Relaxed point defects in Ca2TiO4 (Pbca)

Each is one defect in a periodic cell, named by the atoms that it adds and removes. Nearby atoms may have rearranged, and its site needn't be the most stable one. Unless it was free, the lattice is the bulk crystal's, which may come from another functional.

Mn in place of one Ti atom (Ca32MnO64Ti15, charge +3), loosely relaxed in HSE06:
112
Lattice="-10.8351 0 0 0 0 11.8819 -5.4176 10.78 0" pbc="T T T"
Ti -5.427 5.418 0.009
Ti -8.181 8.07 0.017
Ti -10.833 10.777 0.001
Ti -2.74 2.733 0.076
O -14.836 9.737 0.142
O -9.777 1.424 0.167
O -4.229 1.532 0.237
O -9.304 4.218 0.217
O -3.832 4.218 0.249
O -4.274 6.949 0.189
O -9.648 6.962 0.233
O -9.259 9.644 0.184
Ca -8.035 0.083 1.799
Ca -2.65 0.081 1.797
Ca -5.537 2.794 1.793
Ca -10.831 2.866 1.796
Ca -8.062 5.53 1.788
Ca -13.489 5.595 1.796
Ca -10.958 8.221 1.793
Ca -5.409 8.214 1.802
O -5.64 10.711 1.841
O -2.313 2.511 1.918
O -7.945 2.56 1.906
O -5.717 5.281 1.909
O -11.146 5.394 1.906
O -13.364 8.136 1.881
O -7.746 8.129 1.901
O -11.118 10.687 1.924
O -10.553 2.618 4
O -5.125 2.606 3.987
O -8.412 5.328 3.99
O -2.985 5.323 3.99
O -10.558 8.017 3.994
O -5.121 7.993 3.999
O -13.858 10.709 3.999
O -8.382 10.696 3.998
Ca -5.323 0.118 4.192
Ca -10.777 0.171 4.206
Ca -8.211 2.821 4.197
Ca -2.762 2.826 4.181
Ca -10.769 5.544 4.188
Ca -5.342 5.506 4.186
Ca -13.613 8.238 4.201
Ca -8.192 8.224 4.188
O -6.969 1.541 5.737
O -1.553 1.553 5.733
O -11.988 4.249 5.734
O -6.572 4.235 5.731
O -12.387 6.939 5.748
O -6.971 6.937 5.738
O -11.996 9.635 5.734
O -6.558 9.633 5.734
Ti -8.131 0.001 5.934
Ti -10.838 2.706 5.949
Ti -5.413 2.69 5.931
Ti -13.542 5.389 5.941
Ti -8.125 5.39 5.941
Ti -10.836 8.087 5.949
Ti -5.411 8.072 5.931
Ti -8.118 10.777 5.944
O -9.69 1.145 6.144
O -4.253 1.144 6.146
O -9.279 3.843 6.141
O -3.863 3.84 6.133
O -9.678 6.543 6.15
O -4.261 6.529 6.148
O -14.696 9.226 6.147
O -9.28 9.236 6.141
Ca -2.634 2.541 7.679
Ca -8.057 2.555 7.689
Ca -5.479 5.229 7.69
Ca -10.906 5.269 7.696
Ca -13.487 7.954 7.7
Ca -8.038 7.96 7.683
Ca -5.472 10.607 7.671
Ca -10.927 10.661 7.687
O -7.868 0.085 7.881
O -2.392 0.069 7.88
O -11.126 2.783 7.883
O -5.692 2.76 7.886
O -13.263 5.457 7.893
O -7.836 5.453 7.888
O -11.124 8.174 7.892
O -5.696 8.161 7.879
O -10.608 0.07 10.035
O -5.133 0.09 9.956
O -2.889 2.637 9.997
O -8.493 2.663 9.974
O -5.106 5.387 9.971
O -10.527 5.505 9.972
O -8.3 8.226 9.977
O -13.942 8.28 9.964
Ca -10.833 2.554 10.085
Ca -5.299 2.553 10.09
Ca -8.184 5.234 10.091
Ca -2.762 5.174 10.084
Ca -5.419 7.892 10.075
Ca -10.714 7.983 10.085
Ca -13.594 10.702 10.084
Ca -8.22 10.705 10.08
O -12.419 6.562 11.624
O -12.017 9.245 11.645
O -1.408 1.05 11.74
O -6.98 1.142 11.696
O -11.977 3.834 11.684
O -6.604 3.821 11.653
O -6.946 6.562 11.663
O -6.461 9.356 11.706
Ti -13.509 8.04 11.805
Ti -8.079 2.7 11.863
Ti -10.825 5.352 11.87
Mn -5.419 10.767 11.875

Mn in place of one Ti atom (Ca32MnO64Ti15, charge +1, atomic moments summing to 2.1 μB), loosely relaxed in HSE06:
112
Lattice="-10.8351 0 0 0 0 11.8819 -5.4176 10.78 0" pbc="T T T"
Ti -5.405 5.389 0.007
Ti -8.124 8.094 0.026
O -14.743 9.618 0.031
Ti -10.831 10.766 0.008
Ti -2.698 2.663 0.063
Ti -13.49 8.05 0.07
O -9.673 1.473 0.15
O -9.303 4.233 0.222
O -3.862 4.186 0.22
O -9.664 6.949 0.21
O -4.246 6.913 0.235
O -9.28 9.613 0.243
O -4.225 1.514 0.259
Ca -10.849 2.796 1.747
Ca -2.554 0.089 1.759
Ca -8.12 0.152 1.76
Ca -5.522 2.808 1.769
Ca -13.484 5.472 1.767
Ca -8.047 5.528 1.772
Ca -10.862 8.238 1.786
Ca -5.472 8.242 1.761
O -7.888 2.596 1.922
O -5.709 5.268 1.932
O -11.158 5.396 1.901
O -7.809 8.003 1.946
O -13.276 8.076 1.915
O -11.178 10.686 1.928
O -5.564 10.677 1.876
O -2.356 2.618 1.952
O -10.555 2.62 3.995
O -5.115 2.616 3.999
O -8.43 5.324 4.003
O -2.984 5.327 4.001
O -10.563 8.007 4.014
O -5.107 7.998 3.995
O -13.839 10.715 4.003
O -8.398 10.677 3.985
Ca -5.342 0.135 4.162
Ca -10.754 0.155 4.167
Ca -8.214 2.844 4.176
Ca -2.762 2.842 4.181
Ca -10.778 5.545 4.166
Ca -5.338 5.523 4.171
Ca -13.602 8.248 4.192
Ca -8.208 8.214 4.186
O -6.978 1.564 5.724
O -1.563 1.553 5.724
O -6.567 4.246 5.729
O -11.985 4.263 5.735
O -6.975 6.943 5.724
O -12.407 6.962 5.75
O -6.556 9.635 5.718
O -11.983 9.653 5.734
Ti -8.126 0.016 5.937
Ti -10.84 2.698 5.95
Ti -5.411 2.694 5.929
Ti -13.544 5.394 5.948
Ti -8.129 5.39 5.943
Ti -5.413 8.08 5.921
Ti -8.122 10.771 5.93
Ti -10.841 8.093 5.963
O -9.695 1.144 6.148
O -4.262 1.136 6.136
O -9.28 3.841 6.15
O -4.27 6.53 6.147
O -14.686 9.226 6.147
O -3.852 3.841 6.157
O -9.689 6.541 6.172
O -9.278 9.223 6.156
Ca -2.657 2.5 7.698
Ca -8.04 2.581 7.692
Ca -5.468 5.236 7.707
Ca -10.91 5.25 7.714
Ca -8.036 7.947 7.696
Ca -13.507 7.964 7.686
Ca -5.487 10.611 7.694
Ca -10.905 10.653 7.72
O -7.846 0.101 7.877
O -2.411 0.057 7.863
O -11.15 2.785 7.872
O -5.686 2.755 7.884
O -13.265 5.512 7.902
O -7.817 5.457 7.879
O -11.169 8.184 7.902
O -5.696 8.158 7.875
O -8.445 2.74 9.937
O -10.667 0.105 9.956
O -5.092 0.069 9.967
O -2.944 2.689 9.966
O -5.098 5.435 9.96
O -10.515 5.489 9.951
O -8.343 8.17 9.954
O -14.029 8.427 10.008
Ca -8.256 0.027 10.104
Ca -10.818 2.516 10.112
Ca -5.306 2.54 10.124
Ca -2.763 5.092 10.11
Ca -8.178 5.234 10.109
Ca -5.48 7.93 10.13
Ca -10.678 7.971 10.116
Ca -8.137 10.662 10.12
O -12.442 6.557 11.553
O -1.486 1.122 11.739
O -6.945 1.164 11.672
O -6.596 3.834 11.655
O -11.992 3.856 11.672
O -6.944 6.543 11.672
O -11.978 9.205 11.654
O -6.567 9.287 11.706
Mn -5.423 10.776 11.833
Ti -8.122 2.682 11.858
Ti -10.811 5.373 11.866

Mn in place of one Ti atom (Ca32MnO64Ti15, atomic moments summing to 2.9 μB), relaxed in HSE06:
112
Lattice="-10.8351 0 0 0 0 11.8819 -5.4176 10.78 0" pbc="T T T"
Ti -2.695 2.688 0.035
Ti -10.832 5.388 0.003
Ti -8.117 8.096 0.031
O -9.684 1.49 0.152
O -4.242 1.54 0.229
O -9.293 4.237 0.219
O -3.846 4.223 0.216
O -9.659 6.948 0.23
O -4.266 6.925 0.216
O -14.755 9.642 0.195
O -9.288 9.621 0.236
Ca -2.584 0.122 1.749
Ca -10.87 2.792 1.75
Ca -8.108 0.136 1.759
Ca -5.524 2.815 1.76
Ca -8.052 5.535 1.765
Ca -13.486 5.562 1.762
Ca -10.939 8.226 1.763
Ca -5.427 8.289 1.761
O -7.881 2.598 1.918
O -2.374 2.598 1.939
O -5.715 5.26 1.926
O -11.141 5.354 1.929
O -13.291 8.047 1.923
O -7.783 8.006 1.944
O -11.166 10.71 1.925
O -5.64 10.749 1.907
O -10.54 2.619 4.001
O -5.124 2.603 3.997
O -8.421 5.317 4.002
O -2.999 5.319 4
O -10.551 8.018 4.001
O -5.112 8.005 4.005
O -13.85 10.707 4.013
O -8.397 10.691 3.989
Ca -5.336 0.13 4.159
Ca -10.772 0.171 4.17
Ca -8.201 2.841 4.167
Ca -2.77 2.846 4.162
Ca -10.771 5.541 4.168
Ca -5.35 5.54 4.161
Ca -13.603 8.243 4.176
Ca -8.195 8.227 4.17
O -6.984 1.559 5.733
O -1.566 1.561 5.718
O -6.56 4.249 5.723
O -11.979 4.255 5.725
O -12.396 6.949 5.735
O -6.978 6.946 5.726
O -11.979 9.649 5.734
O -6.549 9.645 5.727
Ti -8.129 0.003 5.941
Ti -10.838 2.696 5.946
Ti -5.415 2.69 5.929
Ti -13.542 5.389 5.94
Ti -8.124 5.389 5.94
Ti -5.411 8.082 5.933
Ti -8.12 10.775 5.939
Ti -10.835 8.088 5.95
O -4.27 1.129 6.146
O -3.853 3.83 6.144
O -9.265 9.219 6.147
O -9.7 1.134 6.153
O -9.27 3.832 6.153
O -9.689 6.529 6.156
O -4.27 6.523 6.154
O -14.683 9.218 6.162
Ca -8.054 2.55 7.71
Ca -2.646 2.535 7.704
Ca -10.9 5.239 7.718
Ca -5.478 5.237 7.711
Ca -13.48 7.932 7.717
Ca -8.047 7.938 7.712
Ca -10.914 10.648 7.721
Ca -5.477 10.607 7.709
O -7.852 0.087 7.891
O -2.399 0.072 7.867
O -11.137 2.773 7.874
O -5.698 2.76 7.879
O -13.25 5.459 7.88
O -7.827 5.461 7.878
O -11.125 8.175 7.883
O -5.708 8.159 7.879
O -8.466 2.773 9.935
O -13.875 8.181 9.941
O -10.608 0.029 9.973
O -5.084 0.069 9.954
O -2.958 2.732 9.957
O -5.108 5.425 9.951
O -10.534 5.517 9.954
O -8.368 8.181 9.962
Ca -10.823 2.489 10.118
Ca -5.31 2.551 10.116
Ca -8.197 5.243 10.115
Ca -2.763 5.215 10.118
Ca -10.725 7.962 10.119
Ca -5.379 7.985 10.13
Ca -8.14 10.642 10.121
Ca -13.665 10.655 10.13
O -6.961 1.158 11.643
O -6.59 3.831 11.648
O -1.494 1.137 11.684
O -11.982 3.853 11.664
O -6.956 6.542 11.66
O -12.403 6.556 11.663
O -12.007 9.239 11.65
O -6.565 9.288 11.727
Ti -8.133 2.681 11.848
Ti -13.555 8.089 11.844
Ti -5.417 5.389 11.877
Mn -16.251 10.779 11.881
Ti -10.833 10.779 11.881

Mn in place of one Ti atom (Ca32MnO64Ti15, charge -1, atomic moments summing to 3.9 μB), loosely relaxed in HSE06:
112
Lattice="-10.8351 0 0 0 0 11.8819 -5.4176 10.78 0" pbc="T T T"
Ti -5.42 5.385 -0.001
Ti -13.543 8.093 0.018
Ti -8.104 8.093 0.011
O -9.655 1.598 0.205
O -4.303 1.572 0.225
O -9.259 4.267 0.213
O -3.869 4.267 0.219
O -9.691 6.94 0.23
O -4.268 6.943 0.226
O -9.27 9.643 0.232
O -14.593 9.599 0.257
Ca -2.606 0.17 1.733
Ca -5.469 8.288 1.742
Ca -8.08 0.186 1.763
Ca -10.904 2.83 1.753
Ca -5.492 2.862 1.758
Ca -13.462 5.53 1.755
Ca -8.057 5.541 1.759
Ca -10.9 8.238 1.758
O -7.818 2.629 1.946
O -2.417 2.634 1.94
O -11.122 5.292 1.945
O -5.723 5.304 1.946
O -11.152 10.7 1.938
O -5.683 10.736 1.911
O -13.208 7.95 1.961
O -7.823 7.988 1.951
O -10.528 2.607 4.006
O -5.118 2.605 4.007
O -8.43 5.316 4.01
O -3.01 5.311 4.008
O -10.527 8.008 4.008
O -5.115 8.017 4.002
O -13.851 10.698 4.012
O -8.409 10.705 3.994
Ca -5.337 0.148 4.159
Ca -10.772 0.161 4.152
Ca -8.188 2.861 4.165
Ca -2.78 2.853 4.162
Ca -10.768 5.547 4.167
Ca -5.352 5.561 4.162
Ca -13.605 8.236 4.164
Ca -8.188 8.244 4.165
O -6.988 1.559 5.724
O -1.569 1.564 5.713
O -11.977 4.252 5.719
O -6.559 4.254 5.711
O -12.395 6.948 5.718
O -6.979 6.95 5.717
O -11.974 9.647 5.719
O -6.551 9.651 5.719
Ti -2.703 0.001 5.94
Ti -10.835 2.689 5.941
Ti -5.418 2.691 5.936
Ti -13.542 5.389 5.94
Ti -8.124 5.389 5.94
Ti -10.831 8.087 5.943
Ti -5.414 8.089 5.939
Ti -13.546 10.777 5.939
O -9.698 1.127 6.16
O -4.275 1.131 6.161
O -9.27 3.829 6.163
O -3.854 3.83 6.162
O -9.69 6.524 6.169
O -4.272 6.526 6.161
O -14.68 9.214 6.167
O -9.262 9.22 6.156
Ca -8.06 2.534 7.715
Ca -2.643 2.543 7.716
Ca -10.898 5.218 7.718
Ca -5.481 5.232 7.713
Ca -13.468 7.925 7.718
Ca -8.06 7.918 7.715
Ca -10.912 10.63 7.721
Ca -5.478 10.617 7.727
O -7.84 0.073 7.885
O -2.399 0.08 7.868
O -11.134 2.762 7.877
O -5.722 2.77 7.871
O -13.24 5.467 7.872
O -7.82 5.462 7.87
O -11.13 8.173 7.872
O -5.721 8.171 7.873
O -5.097 0.078 9.941
O -8.427 2.791 9.929
O -3.042 2.828 9.919
O -10.524 5.474 9.934
O -5.125 5.486 9.935
O -13.832 8.144 9.94
O -8.432 8.15 9.934
O -10.565 0.042 9.969
Ca -10.781 2.491 10.137
Ca -5.35 2.54 10.121
Ca -8.191 5.237 10.12
Ca -2.786 5.249 10.125
Ca -10.759 7.916 10.122
Ca -5.346 7.947 10.127
Ca -13.642 10.608 10.146
Ca -8.169 10.592 10.116
O -6.979 1.136 11.647
O -1.656 1.179 11.622
O -6.557 3.838 11.65
O -11.98 3.835 11.654
O -12.379 6.511 11.661
O -6.99 6.512 11.666
O -11.946 9.206 11.655
O -6.594 9.18 11.674
Mn -10.833 -0.001 11.881
Ti -5.416 -0.001 11.881
Ti -8.145 2.685 11.868
Ti -2.705 2.685 11.862
Ti -10.829 5.393 11.881
